Relaxed point defects in Sr2Pd3In (R-3m)

Each is one defect in a periodic cell, named by the atoms that it adds and removes. Nearby atoms may have rearranged, and its site needn't be the most stable one. Unless it was free, the lattice is the bulk crystal's, which may come from another functional.

One Pd vacancy (In8Pd23Sr16), relaxed in r2SCAN:
47
Lattice="-5.8903 3.4008 8.7561 -5.8903 -3.4008 -8.7561 0 0 26.2683" pbc="T T T"
In -2.945 -1.696 -4.311
Pd -7.363 -0.85 -2.174
In -11.77 0.004 0.022
In -5.901 0.004 0.022
Sr -2.945 -1.693 0.398
Sr -8.835 -1.694 0.599
Pd -5.89 -1.7 2.189
Pd -10.3 0.844 2.242
Pd -7.371 0.844 2.242
Pd -4.406 0.843 2.186
Pd -1.484 0.843 2.186
Sr -5.835 0.004 4.886
Sr -0.055 0.004 4.886
Pd -4.417 -2.551 6.552
Pd -2.945 0 6.567
Pd -4.417 2.551 6.582
Sr -5.835 -0.004 8.249
Sr -0.055 -0.004 8.249
Pd -10.3 -0.844 10.892
Pd -7.371 -0.844 10.892
Pd -4.406 -0.843 10.948
Pd -1.484 -0.843 10.948
Pd -5.89 1.7 10.945
Sr -8.835 1.694 12.535
Sr -2.945 1.693 12.736
In -11.77 -0.004 13.113
In -5.901 -0.004 13.113
Sr -8.835 -1.677 13.627
Pd -5.89 -1.7 15.323
Pd -7.363 0.85 15.308
Pd -4.437 0.765 15.355
Pd -1.454 0.765 15.355
Sr -8.835 -1.681 16.983
In -2.945 1.696 17.445
In -8.835 1.693 17.507
Sr -5.885 0.002 18.037
Sr -0.005 0.002 18.037
Pd -8.835 0 19.701
Pd -2.945 0 19.701
Sr -5.885 -0.002 21.365
Sr -0.005 -0.002 21.365
In -8.835 -1.693 21.896
Sr -8.835 1.681 22.419
Pd -4.437 -0.765 24.048
Pd -1.454 -0.765 24.048
Pd -5.89 1.7 24.079
Sr -8.835 1.677 25.776
